Relaxed structures from a DFT study of these cases:
- a Ga dangling bond (backed by three N) with added OH near the interface of SiO2 on the polar faces of GaN
- a Ga dangling bond (backed by three N) near the interface of SiO2 on the polar faces of GaN

They can include metastable forms and reference structures, such as a clean host or a free molecule. Learned potentials proposed many of the starting structures, and made any amorphous part.

A periodic cell (Ga79H6N75O74Si33, charge +2), relaxed in HSE06:
267
Lattice="11.4786 0 0 -0.4415 11.4701 0 0.483 -0.349 25.1699" pbc="T T T"
N 8.448 7.236 0.517
N 2.289 8.875 0.454
N 4.579 11.141 0.61
N 9.368 4.214 0.72
N 3.209 5.763 0.733
N 0.106 6.508 0.736
N 5.4 8.038 0.701
N 6.233 4.911 0.76
N 10.699 9.591 0.838
N 1.878 0.488 0.863
N 10.3 1.217 0.921
N 7.181 1.955 0.907
N 0.997 3.5 0.867
N 7.708 10.373 0.851
N 4.094 2.753 0.979
Ga 4.06 9.376 1.212
Ga 3.709 0.912 1.344
Ga 7.998 5.464 1.259
Ga 1.867 7.091 1.267
Ga 10.241 7.764 1.251
Ga 7.186 8.572 1.321
Ga 1.016 10.117 1.318
Ga 6.745 0.138 1.37
Ga 8.961 2.461 1.431
Ga 2.749 4.027 1.444
Ga 11.109 4.769 1.367
Ga 4.982 6.232 1.373
Ga 0.551 1.734 1.496
Ga 5.864 3.215 1.525
Ga 9.441 10.916 1.486
N 4.073 9.347 3.227
N 6.735 0.149 3.342
N 3.666 0.923 3.339
N 11.132 4.756 3.337
N 8.042 5.53 3.264
N 4.964 6.287 3.326
N 1.881 7.075 3.266
N 10.235 7.806 3.255
N 7.172 8.564 3.284
N 1.007 10.098 3.291
N 0.57 1.712 3.427
N 8.934 2.471 3.393
N 5.85 3.223 3.447
N 2.751 4.011 3.389
N 9.402 10.873 3.421
Ga 1.899 0.408 3.943
Ga 9.356 4.273 3.949
Ga 3.196 5.804 3.95
Ga 0.103 6.556 3.897
Ga 8.491 7.294 3.927
Ga 5.396 8.081 3.909
Ga 2.334 8.843 3.924
Ga 10.725 9.57 3.936
Ga 7.617 10.345 3.949
Ga 4.529 11.108 3.943
Ga 10.271 1.202 3.998
Ga 7.173 1.927 3.99
Ga 4.067 2.71 3.994
Ga 0.983 3.507 3.994
Ga 6.298 5.03 3.964
N 1.884 0.412 5.91
N 7.156 1.942 5.938
N 0.983 3.496 5.947
N 9.355 4.278 5.916
N 6.284 5.035 5.926
N 3.204 5.797 5.923
N 0.106 6.556 5.896
N 8.489 7.312 5.909
N 5.405 8.079 5.899
N 2.334 8.848 5.906
N 10.73 9.586 5.909
N 7.612 10.354 5.917
N 4.529 11.114 5.924
N 10.27 1.195 5.956
N 4.061 2.725 5.967
Ga 6.737 0.159 6.546
Ga 3.639 0.916 6.529
Ga 0.576 1.692 6.526
Ga 8.921 2.479 6.503
Ga 5.851 3.246 6.527
Ga 2.739 4.023 6.543
Ga 11.126 4.768 6.51
Ga 1.876 7.069 6.508
Ga 10.251 7.823 6.528
Ga 7.165 8.583 6.542
Ga 1.006 10.115 6.538
Ga 9.388 10.857 6.504
Ga 8.034 5.541 6.562
Ga 4.97 6.304 6.551
Ga 4.095 9.34 6.558
N 8.905 2.481 8.438
N 6.745 0.168 8.519
N 3.636 0.923 8.499
N 0.591 1.682 8.502
N 5.845 3.258 8.492
N 2.713 4.038 8.539
N 11.121 4.75 8.485
N 8.009 5.541 8.541
N 4.972 6.303 8.544
N 1.882 7.073 8.48
N 10.242 7.835 8.526
N 7.165 8.594 8.525
N 1.016 10.134 8.529
N 9.401 10.856 8.465
N 4.102 9.339 8.56
Ga 10.246 1.209 8.981
Ga 4.073 2.729 9.003
Ga 0.113 6.538 9.027
Ga 7.161 1.973 9.109
Ga 0.936 3.463 9.099
Ga 9.339 4.241 9.086
Ga 3.209 5.829 9.127
Ga 8.456 7.315 9.148
Ga 2.311 8.843 9.124
Ga 10.736 9.632 9.117
Ga 7.651 10.374 9.141
Ga 4.537 11.155 9.112
Ga 1.904 0.43 9.204
Ga 6.254 5.009 9.218
Ga 5.44 8.062 9.196
N 10.229 1.239 10.862
N 4.017 2.769 10.926
N 9.33 4.222 11.013
N 0.11 6.545 10.966
N 7.124 1.985 11.068
N 2.339 8.819 11.107
N 7.724 10.4 11.098
N 4.524 11.167 11.111
N 0.913 3.427 11.213
N 6.212 4.987 11.244
N 3.194 5.806 11.158
N 8.463 7.319 11.17
N 5.453 8.073 11.232
N 10.794 9.612 11.164
N 1.946 0.442 11.274
Ga 2.698 4.005 11.361
Ga 10.261 7.816 11.391
Ga 4.106 9.366 11.478
Ga 11.049 4.776 11.603
Ga 9.504 10.977 11.635
Ga 6.791 0.192 11.687
Ga 0.425 1.556 11.703
Ga 8.914 2.444 11.657
Ga 5.749 3.151 11.729
Ga 8.03 5.474 11.741
Ga 1.833 7.056 11.672
Ga 3.756 1.059 11.75
Ga 7.227 8.678 11.897
Ga 1.082 10.101 11.93
Ga 4.954 6.297 11.974
O 11.009 0.342 13.129
O 4.848 2.105 13.177
O 10.914 5.343 13.341
O 6.684 0.005 13.445
O 9.077 2.062 13.42
O 8.279 5.235 13.495
H 0.444 6.233 13.502
O 1.284 6.857 13.466
O 1.507 9.777 13.647
O 7.291 9.036 13.674
O 4.831 6.291 13.793
Si 9.903 0.949 14.237
H 1.861 6.515 14.185
Si 9.627 5.329 14.339
Si 7.063 10.476 14.396
O 8.541 11.156 14.679
Si 4.891 2.487 14.789
O 3.283 8.097 14.8
O 6.073 3.603 14.908
Si 2.42 9.482 14.93
O 3.548 10.646 14.953
O 3.403 3.089 15.084
Si 4.022 6.694 15.132
O 9.689 6.702 15.214
O 9.847 4.09 15.311
O 2.748 5.607 15.253
O 10.719 1.619 15.456
O 0.89 3.649 15.737
O 6.114 10.404 15.715
O 5.219 1.271 15.772
Si 2.433 4.115 15.888
O 7.455 5.72 16.021
Si 4.691 11.133 16.002
Si 10.862 3.116 16.077
Si 6.818 4.218 16.225
O 1.57 9.424 16.279
Si 8.608 6.836 16.419
O 4.827 6.747 16.545
O 8.27 8.415 16.625
O 7.855 3.146 16.826
O 10.547 9.784 16.848
O 5.639 4.411 17.317
O 2.748 4.166 17.431
Si 0.538 9.513 17.505
Si 9.072 9.55 17.489
O 4.193 10.777 17.487
O 10.355 3.112 17.62
O 8.169 10.88 17.693
O 9.188 6.353 17.848
Si 5.325 5.898 17.881
Si 8.799 3.067 18.156
O 0.569 8.11 18.326
O 0.968 10.743 18.479
O 6.676 6.386 18.664
O 8.525 1.703 18.942
Si 2.806 4.836 18.895
O 4.115 5.8 18.935
Si 4.879 -0.265 19.037
Si 8.022 0.176 19.02
O 9.415 9.083 19.002
O 6.437 0.098 19.127
O 8.382 4.291 19.139
Si 8.201 5.901 19.062
O 1.498 5.739 19.158
O 4.053 1.099 19.313
Si 1.025 7.22 19.607
O 2.933 3.58 19.864
Si 1.213 -0.199 20.011
O 4.011 9.965 20.003
O 1.681 1.331 20.251
Si 3.151 2.043 20.276
O 2.3 7.943 20.276
Si 9.477 10.013 20.339
O 8.652 6.576 20.444
O 8.153 10.923 20.354
O 10.7 11.062 20.383
O 11.276 7.018 20.661
Si 2.86 9.304 20.946
O 1.649 10.37 21.015
Si 9.821 7.297 21.303
O 9.593 8.889 21.472
O 3.936 2.2 21.674
O 5.339 0.063 22.338
O 3.233 8.92 22.483
Si 4.819 1.497 22.812
O 9.658 6.729 22.835
O 5.729 8.975 23.424
O 4.918 4.503 23.517
O 1.108 7.666 23.542
O 9.764 2.248 23.646
O 6.025 2.264 23.582
O 11.065 4.596 23.57
O 2.325 5.064 23.578
O 8.358 4.437 23.663
O 6.97 6.583 23.668
O 7.78 -0.232 23.829
O 1.113 1.205 23.759
O 4.27 6.934 23.827
Si 2.28 8.713 23.794
O 8.33 8.651 23.817
Ga 5.597 10.716 23.769
O 9.904 10.671 23.849
Ga 0.759 5.912 23.935
Si 8.525 7.065 23.938
O 1.651 10.219 23.885
O 3.694 1.052 23.964
Ga 6.596 4.024 23.964
Ga 10.846 0.912 24.105
Si 9.785 3.787 24.061
Si 3.772 5.406 24.101
Si 5.732 7.575 24.096
Si 8.438 10.18 24.247
Si 2.308 0.296 24.269
H 1.491 3.101 25.014
H 11.127 9.363 24.992
H 7.635 1.576 25.052
H 4.655 2.428 25.134

A periodic cell (Ga79H6N75O74Si33, charge +1, net moment 1 μB), relaxed in HSE06:
267
Lattice="11.4786 0 0 -0.4415 11.4701 0 0.483 -0.349 25.1699" pbc="T T T"
N 8.445 7.237 0.517
N 2.286 8.877 0.451
N 4.576 11.141 0.608
N 9.364 4.215 0.712
N 3.206 5.764 0.725
N 0.102 6.51 0.729
N 5.397 8.04 0.698
N 6.231 4.911 0.752
N 10.695 9.593 0.835
N 7.704 10.375 0.848
N 1.875 0.489 0.856
N 10.296 1.218 0.916
N 7.178 1.954 0.903
N 0.993 3.501 0.859
N 4.091 2.752 0.971
Ga 4.057 9.377 1.218
Ga 3.705 0.913 1.348
Ga 7.995 5.465 1.264
Ga 1.863 7.091 1.269
Ga 10.239 7.765 1.256
Ga 7.182 8.573 1.327
Ga 1.013 10.119 1.322
Ga 6.742 0.14 1.377
Ga 8.957 2.462 1.434
Ga 2.746 4.027 1.44
Ga 11.105 4.77 1.367
Ga 4.979 6.232 1.373
Ga 0.547 1.734 1.496
Ga 5.861 3.215 1.523
Ga 9.437 10.917 1.49
N 4.07 9.346 3.225
N 6.731 0.15 3.341
N 3.662 0.921 3.332
N 11.127 4.757 3.329
N 8.038 5.529 3.261
N 4.962 6.287 3.319
N 1.877 7.075 3.258
N 10.232 7.806 3.252
N 7.168 8.564 3.284
N 1.003 10.098 3.289
N 0.566 1.711 3.419
N 8.93 2.471 3.389
N 5.847 3.223 3.439
N 2.747 4.011 3.377
N 9.398 10.874 3.418
Ga 0.1 6.554 3.904
Ga 8.487 7.293 3.932
Ga 5.391 8.079 3.917
Ga 2.329 8.841 3.929
Ga 10.721 9.57 3.942
Ga 1.895 0.409 3.951
Ga 10.269 1.202 4.005
Ga 7.169 1.929 3.996
Ga 4.064 2.71 3.994
Ga 0.98 3.506 3.993
Ga 9.355 4.272 3.955
Ga 6.293 5.028 3.971
Ga 3.193 5.803 3.95
Ga 7.613 10.346 3.957
Ga 4.524 11.108 3.95
N 1.879 0.412 5.907
N 7.151 1.943 5.936
N 0.978 3.494 5.931
N 9.352 4.277 5.913
N 6.279 5.033 5.924
N 3.201 5.797 5.907
N 0.104 6.553 5.891
N 8.485 7.31 5.906
N 5.4 8.077 5.898
N 2.33 8.845 5.903
N 10.725 9.585 5.906
N 7.608 10.353 5.917
N 4.523 11.114 5.922
N 10.266 1.196 5.955
N 4.058 2.723 5.95
Ga 3.634 0.922 6.54
Ga 0.575 1.698 6.54
Ga 8.916 2.479 6.511
Ga 5.84 3.245 6.54
Ga 2.734 4.022 6.545
Ga 11.128 4.762 6.524
Ga 1.877 7.061 6.52
Ga 10.249 7.819 6.533
Ga 7.16 8.58 6.549
Ga 1.003 10.114 6.544
Ga 9.385 10.857 6.511
Ga 6.731 0.159 6.553
Ga 8.029 5.537 6.568
Ga 4.96 6.299 6.565
Ga 4.09 9.339 6.565
N 8.897 2.48 8.44
N 6.739 0.167 8.517
N 3.63 0.929 8.497
N 0.589 1.688 8.5
N 5.832 3.256 8.493
N 2.708 4.037 8.494
N 11.125 4.743 8.482
N 8.007 5.537 8.538
N 4.961 6.296 8.543
N 1.884 7.06 8.479
N 10.238 7.833 8.521
N 7.159 8.591 8.524
N 1.012 10.127 8.524
N 9.397 10.856 8.465
N 4.097 9.339 8.556
Ga 10.247 1.214 8.984
Ga 4.042 2.752 9.044
Ga 0.114 6.531 9.028
Ga 7.149 1.975 9.116
Ga 9.344 4.24 9.093
Ga 2.307 8.829 9.125
Ga 10.733 9.628 9.12
Ga 7.645 10.374 9.145
Ga 4.526 11.16 9.116
Ga 1.897 0.429 9.202
Ga 0.97 3.471 9.155
Ga 6.246 5.007 9.223
Ga 3.198 5.785 9.178
Ga 8.453 7.31 9.15
Ga 5.43 8.052 9.198
N 10.217 1.233 10.863
N 3.993 2.785 10.933
N 9.321 4.223 11.018
N 0.107 6.544 10.962
N 7.117 1.984 11.071
N 3.194 5.797 11.146
N 2.33 8.819 11.104
N 7.717 10.399 11.097
N 4.512 11.169 11.11
N 0.902 3.427 11.168
N 6.212 4.988 11.241
N 8.46 7.315 11.165
N 5.452 8.077 11.228
N 10.787 9.606 11.162
N 1.929 0.434 11.261
Ga 10.261 7.807 11.391
Ga 4.099 9.365 11.469
Ga 11.062 4.76 11.592
Ga 9.501 10.974 11.634
Ga 6.777 0.193 11.687
Ga 3.738 1.081 11.729
Ga 0.427 1.585 11.673
Ga 8.907 2.442 11.655
Ga 5.718 3.149 11.714
Ga 8.022 5.47 11.744
Ga 1.847 7.035 11.655
Ga 2.703 3.981 11.821
Ga 7.223 8.672 11.889
Ga 1.079 10.101 11.924
Ga 4.924 6.287 11.957
O 10.99 0.326 13.128
O 4.878 2.085 13.191
O 10.908 5.364 13.326
O 6.68 -0.04 13.442
O 9.061 2.055 13.423
O 8.276 5.246 13.504
H 0.457 6.248 13.491
O 1.299 6.862 13.464
O 1.518 9.781 13.645
O 7.341 9.017 13.67
O 4.864 6.336 13.791
Si 9.896 0.943 14.232
H 1.881 6.478 14.156
Si 9.634 5.337 14.329
Si 7.077 10.448 14.393
O 8.533 11.159 14.704
Si 4.921 2.463 14.794
O 3.277 8.092 14.835
O 6.087 3.6 14.921
Si 2.422 9.481 14.93
O 3.553 10.643 14.969
Si 4.038 6.691 15.126
O 3.445 3.032 15.173
O 2.786 5.582 15.24
O 9.694 6.705 15.218
O 9.864 4.1 15.306
O 10.716 1.619 15.45
O 0.91 3.635 15.729
O 6.124 10.352 15.711
O 5.289 1.245 15.771
Si 2.456 4.098 15.88
O 7.46 5.721 16.039
Si 4.718 11.112 15.997
Si 10.878 3.116 16.061
Si 6.826 4.216 16.232
O 1.563 9.438 16.28
Si 8.615 6.837 16.42
O 4.84 6.741 16.547
O 8.271 8.415 16.633
O 7.871 3.15 16.833
O 10.542 9.796 16.859
O 5.653 4.405 17.334
O 2.728 4.193 17.434
Si 0.537 9.523 17.504
Si 9.067 9.556 17.493
O 4.226 10.77 17.492
O 10.376 3.116 17.611
O 8.159 10.881 17.703
Si 5.335 5.897 17.882
O 9.197 6.363 17.853
Si 8.824 3.073 18.152
O 0.569 8.121 18.332
O 0.97 10.751 18.483
O 6.683 6.384 18.675
O 8.55 1.71 18.945
Si 2.809 4.85 18.894
O 4.123 5.807 18.939
Si 4.891 -0.255 19.036
Si 8.028 0.19 19.028
O 9.412 9.091 19.008
O 8.407 4.294 19.141
Si 8.211 5.904 19.063
O 6.443 0.13 19.15
O 1.506 5.753 19.181
O 4.046 1.101 19.301
Si 1.029 7.236 19.614
O 2.94 3.59 19.862
Si 1.218 -0.187 20.012
O 4.024 9.977 20.009
O 1.678 1.346 20.245
Si 3.152 2.051 20.267
O 2.301 7.966 20.279
Si 9.48 10.02 20.343
O 8.659 6.579 20.448
O 8.159 10.936 20.362
O 10.707 11.065 20.391
O 11.281 7.034 20.669
Si 2.869 9.322 20.951
O 1.664 10.394 21.018
Si 9.823 7.304 21.308
O 9.591 8.896 21.477
O 3.942 2.198 21.663
O 5.338 0.06 22.341
O 3.236 8.931 22.488
Si 4.817 1.495 22.807
O 9.659 6.736 22.839
O 5.731 8.976 23.42
O 4.916 4.507 23.509
O 1.111 7.666 23.534
O 6.022 2.265 23.575
O 9.767 2.251 23.635
O 11.061 4.6 23.562
O 2.325 5.068 23.569
O 8.354 4.433 23.651
O 6.97 6.586 23.666
O 7.777 -0.231 23.824
O 1.109 1.204 23.75
O 4.27 6.936 23.821
Si 2.279 8.717 23.796
O 8.329 8.654 23.815
Ga 5.593 10.716 23.777
O 9.899 10.674 23.843
Ga 0.758 5.913 23.935
Si 8.524 7.069 23.942
O 1.643 10.22 23.88
O 3.686 1.054 23.954
Ga 6.593 4.025 23.964
Ga 10.842 0.914 24.107
Si 9.782 3.789 24.057
Si 3.771 5.409 24.097
Si 5.731 7.578 24.096
Si 8.435 10.183 24.248
Si 2.303 0.297 24.266
H 7.634 1.573 25.048
H 1.485 3.1 25.007
H 11.124 9.364 24.99
H 4.652 2.424 25.126

A periodic cell (Ga79H6N75O74Si33), relaxed in HSE06:
267
Lattice="11.4786 0 0 -0.4415 11.4701 0 0.483 -0.349 25.1699" pbc="T T T"
N 8.448 7.233 0.499
N 2.287 8.874 0.452
N 4.58 11.136 0.614
N 9.364 4.212 0.707
N 3.209 5.759 0.725
N 0.105 6.506 0.728
N 5.397 8.034 0.699
N 6.231 4.907 0.752
N 10.695 9.591 0.831
N 7.704 10.37 0.84
N 1.875 0.485 0.858
N 10.295 1.216 0.912
N 7.177 1.95 0.905
N 0.994 3.497 0.857
N 4.094 2.749 0.973
Ga 4.06 9.372 1.228
Ga 7.995 5.464 1.263
Ga 1.866 7.087 1.274
Ga 10.238 7.763 1.254
Ga 7.184 8.568 1.326
Ga 1.012 10.116 1.327
Ga 6.745 0.135 1.387
Ga 3.706 0.91 1.355
Ga 8.956 2.46 1.436
Ga 2.748 4.023 1.443
Ga 11.105 4.766 1.368
Ga 4.981 6.228 1.382
Ga 0.547 1.731 1.498
Ga 5.862 3.214 1.533
Ga 9.435 10.914 1.489
N 10.229 7.803 3.243
N 4.073 9.343 3.228
N 6.731 0.147 3.345
N 3.663 0.921 3.334
N 11.124 4.752 3.324
N 8.033 5.528 3.255
N 4.964 6.285 3.323
N 1.879 7.073 3.254
N 7.167 8.562 3.28
N 1.004 10.096 3.285
N 0.563 1.707 3.416
N 8.926 2.468 3.385
N 5.847 3.224 3.445
N 2.749 4.009 3.374
N 9.393 10.872 3.412
Ga 0.098 6.553 3.902
Ga 8.484 7.29 3.936
Ga 5.394 8.075 3.934
Ga 2.329 8.84 3.934
Ga 10.719 9.569 3.94
Ga 1.895 0.407 3.956
Ga 10.264 1.2 4.009
Ga 7.166 1.927 4.007
Ga 4.064 2.71 4.007
Ga 0.981 3.503 3.992
Ga 9.347 4.271 3.956
Ga 6.293 5.029 3.99
Ga 3.195 5.801 3.958
Ga 7.611 10.34 3.97
Ga 4.524 11.106 3.962
N 1.881 0.412 5.904
N 7.144 1.941 5.941
N 0.981 3.491 5.92
N 9.336 4.277 5.904
N 6.276 5.037 5.942
N 3.202 5.796 5.906
N 0.102 6.552 5.874
N 8.48 7.308 5.898
N 5.402 8.072 5.913
N 2.331 8.847 5.896
N 10.723 9.588 5.89
N 7.604 10.346 5.924
N 4.522 11.114 5.926
N 10.258 1.194 5.95
N 4.057 2.727 5.957
Ga 0.57 1.696 6.538
Ga 8.91 2.48 6.519
Ga 11.119 4.754 6.505
Ga 1.875 7.062 6.517
Ga 10.244 7.822 6.527
Ga 0.998 10.113 6.547
Ga 9.384 10.852 6.523
Ga 6.73 0.156 6.569
Ga 3.633 0.925 6.553
Ga 5.838 3.246 6.563
Ga 2.731 4.027 6.56
Ga 8.029 5.546 6.596
Ga 4.951 6.298 6.597
Ga 7.166 8.571 6.581
Ga 4.09 9.338 6.577
N 8.885 2.478 8.441
N 11.108 4.722 8.434
N 6.736 0.165 8.527
N 3.633 0.939 8.502
N 0.58 1.684 8.482
N 5.83 3.262 8.513
N 2.702 4.049 8.505
N 1.877 7.068 8.459
N 10.238 7.838 8.478
N 1.007 10.13 8.509
N 9.395 10.848 8.465
N 8.009 5.555 8.563
N 4.94 6.295 8.578
N 7.173 8.575 8.554
N 4.099 9.341 8.557
Ga 10.239 1.208 8.982
Ga 0.089 6.518 8.982
Ga 7.144 1.974 9.138
Ga 4.035 2.764 9.069
Ga 0.952 3.471 9.143
Ga 9.343 4.24 9.102
Ga 2.298 8.834 9.122
Ga 10.732 9.606 9.146
Ga 4.522 11.161 9.133
Ga 1.89 0.431 9.197
Ga 3.159 5.806 9.222
Ga 8.509 7.321 9.227
Ga 5.432 8.055 9.224
Ga 7.646 10.369 9.161
Ga 6.248 5.017 9.255
N 0.079 6.47 10.847
N 10.202 1.234 10.856
N 3.98 2.813 10.956
N 9.317 4.213 11.018
N 7.104 1.979 11.094
N 0.895 3.414 11.118
N 2.317 8.835 11.084
N 10.794 9.617 11.134
N 7.713 10.397 11.111
N 4.508 11.172 11.122
N 1.926 0.454 11.218
N 3.108 5.839 11.211
N 8.551 7.327 11.233
N 5.448 8.083 11.247
N 6.207 5.005 11.273
Ga 4.078 9.368 11.493
Ga 0.424 1.592 11.647
Ga 11.075 4.755 11.597
Ga 9.515 10.967 11.612
Ga 6.771 0.183 11.715
Ga 3.722 1.085 11.727
Ga 8.903 2.445 11.665
Ga 5.709 3.155 11.736
Ga 1.697 7.094 11.665
Ga 10.416 7.785 11.662
Ga 2.651 3.996 11.796
Ga 8.046 5.485 11.769
Ga 7.256 8.65 11.894
Ga 1.067 10.12 11.919
Ga 4.88 6.3 11.969
O 0.392 7.805 13.019
O 11.043 0.364 13.109
O 4.865 2.055 13.206
H 2.62 3.852 13.319
O 11.055 5.272 13.344
O 9.068 2.037 13.43
O 6.702 -0.089 13.47
O 8.381 5.201 13.508
O 1.763 10.132 13.59
O 7.359 8.967 13.684
O 4.806 6.304 13.793
H 0.239 7.203 13.759
Si 9.931 0.932 14.215
Si 9.766 5.29 14.3
Si 7.139 10.407 14.394
O 8.612 11.1 14.639
O 3.03 7.978 14.656
Si 4.956 2.411 14.815
O 6.115 3.568 14.882
Si 2.474 9.5 14.875
O 3.773 10.438 15.033
Si 3.883 6.644 15.068
O 9.771 6.682 15.186
O 3.504 2.932 15.307
O 9.915 4.093 15.346
O 2.753 5.476 15.278
O 10.681 1.576 15.49
O 5.373 1.183 15.764
O 0.942 3.494 15.785
O 6.285 10.345 15.779
Si 2.469 4.014 15.924
O 7.464 5.775 15.972
Si 4.853 11.057 16.042
Si 10.889 3.07 16.094
Si 6.828 4.269 16.166
O 1.582 9.495 16.212
Si 8.661 6.847 16.354
O 4.728 6.824 16.484
O 8.358 8.438 16.586
O 7.855 3.215 16.827
O 10.594 9.848 16.868
O 5.62 4.489 17.225
O 2.696 4.131 17.492
Si 0.598 9.547 17.472
Si 9.114 9.578 17.477
O 4.32 10.76 17.533
O 10.359 3.105 17.64
O 8.212 10.908 17.716
Si 5.294 5.974 17.786
O 9.191 6.367 17.809
Si 8.799 3.116 18.147
O 0.624 8.132 18.284
O 1.063 10.748 18.474
O 6.657 6.443 18.586
O 8.512 1.754 18.944
Si 2.829 4.86 18.902
O 4.12 5.847 18.886
Si 8.07 0.214 19.038
Si 8.174 5.949 19.007
O 9.443 9.099 18.995
Si 4.942 -0.256 19.073
O 8.37 4.34 19.133
O 6.493 0.11 19.216
O 1.526 5.764 19.208
O 4.102 1.108 19.327
Si 1.034 7.253 19.592
O 3.021 3.633 19.912
Si 1.279 -0.162 19.987
O 4.058 9.97 20.034
O 1.713 1.384 20.197
Si 3.194 2.076 20.267
O 2.273 8.006 20.295
Si 9.531 10.036 20.324
O 8.618 6.64 20.393
O 8.235 10.981 20.368
O 10.771 11.064 20.354
O 11.254 7.046 20.612
Si 2.884 9.342 20.966
O 1.722 10.461 21.034
Si 9.801 7.32 21.264
O 9.617 8.917 21.465
O 3.945 2.189 21.687
O 5.349 0.052 22.351
O 3.241 8.934 22.501
Si 4.824 1.484 22.821
O 9.63 6.73 22.789
O 5.736 8.972 23.424
O 4.918 4.502 23.508
O 1.115 7.661 23.531
O 6.025 2.258 23.589
O 9.781 2.255 23.622
O 8.352 4.426 23.646
O 11.052 4.615 23.556
O 2.327 5.061 23.57
O 1.115 1.201 23.749
O 6.968 6.585 23.661
O 7.78 -0.233 23.819
O 4.271 6.93 23.819
Si 2.279 8.714 23.804
O 8.339 8.654 23.8
Ga 5.597 10.709 23.791
O 9.903 10.676 23.838
Ga 0.764 5.91 23.939
Si 8.525 7.068 23.921
O 1.634 10.213 23.884
O 3.694 1.036 23.964
Ga 6.593 4.021 23.972
Ga 10.847 0.914 24.108
Si 9.783 3.79 24.054
Si 3.774 5.403 24.1
Si 5.731 7.572 24.1
Si 8.439 10.181 24.242
Si 2.304 0.29 24.27
H 1.489 3.095 25.006
H 11.126 9.365 24.986
H 7.626 1.569 25.051
H 4.659 2.421 25.129
